Relaxed structures: Pm-3m SrHg(110) on Cmc21 ZrGeTe4(010)

2 cells of SrHg(110) on 1 of ZrGeTe4(010), with [001] along [100]; the film is strained by +1.2% and −0.7% in the plane and −0.2% along its normal. The learned potential PET-MAD placed the film on the substrate, for up to three pairs of terminations. DFT then relaxed up to 6 Å on each side of the interface, with the rest of the substrate held and the rest of the film rigid, and the same atoms of each slab alone.

The interface (6 Ge, 10 Hg, 10 Sr, 24 Te and 6 Zr atoms), relaxed in r2SCAN+rVV10:
56
Lattice="3.9951 0 0 0 11.0912 0 0 0 50.4" pbc="T T F"
Te 0.006 10.726 7.007
Te 0.002 2.08 8.244
Te 1.993 8.044 8.601
Zr 1.999 0.023 9.127
Te 1.996 4.697 10.246
Ge 3.994 7.691 10.362
Ge 1.997 2.131 11.046
Te 0.003 10.258 11.165
Zr 0 5.552 12.272
Te 0 2.52 12.79
Te 1.998 7.613 13.122
Te 1.998 5.219 14.456
Te 1.998 10.764 15.048
Te 1.998 2.068 16.382
Te 0 8.065 16.714
Zr 0 0.006 17.232
Te 0 4.695 18.366
Ge 1.998 7.665 18.465
Ge 0 2.119 19.167
Te 1.998 10.241 19.266
Zr 1.998 5.552 20.399
Te 1.998 2.52 20.918
Te 0 7.613 21.25
Te 0 5.219 22.583
Te 0 10.764 23.176
Te 0 2.068 24.509
Te 1.998 8.065 24.842
Zr 1.998 0.024 25.296
Ge 0 7.615 26.654
Te 1.998 4.787 26.816
Ge 1.997 2.124 27.25
Te 0 10.245 27.25
Zr 0 5.545 28.913
Te 3.995 2.462 29.043
Te 1.998 7.775 29.537
Sr 0.003 10.572 30.42
Te 1.997 4.567 31.175
Sr 0 6.976 32.29
Hg 2 1.407 32.519
Hg 2 9.559 32.752
Sr 0.003 3.737 34.549
Hg 2 6.538 35.138
Sr 0.002 9.333 35.287
Hg 2 1.141 35.363
Sr 0.002 0.951 37.857
Hg 2 3.724 37.857
Sr 0.002 6.497 37.857
Hg 2 9.27 37.857
Sr 0.002 3.723 40.601
Sr 0.002 9.268 40.601
Hg 1.998 0.953 40.7
Hg 1.998 6.499 40.7
Hg 1.991 3.721 43.262
Hg 1.991 9.267 43.262
Sr 3.994 0.949 43.464
Sr 3.994 6.495 43.464

The strained slab of Pm-3m SrHg(110) alone (10 Hg and 10 Sr atoms), relaxed in r2SCAN+rVV10:
20
Lattice="3.9951 0 0 0 11.0912 0 0 0 25.6" pbc="T T F"
Sr 0.006 6.557 7.249
Sr 0.006 1.01 7.252
Hg 2.004 3.784 7.544
Hg 2.004 9.328 7.545
Hg 2.004 1.013 9.98
Hg 2.005 6.559 9.979
Sr 0.007 3.785 10.127
Sr 0.007 9.331 10.127
Sr 0.007 1.014 12.81
Hg 2.005 3.786 12.81
Sr 0.007 6.559 12.81
Hg 2.005 9.332 12.81
Sr 0.007 3.785 15.553
Sr 0.007 9.331 15.553
Hg 2.004 1.016 15.652
Hg 2.004 6.561 15.652
Hg 1.997 3.783 18.214
Hg 1.997 9.329 18.214
Sr 0.004 1.011 18.417
Sr 0.004 6.557 18.417
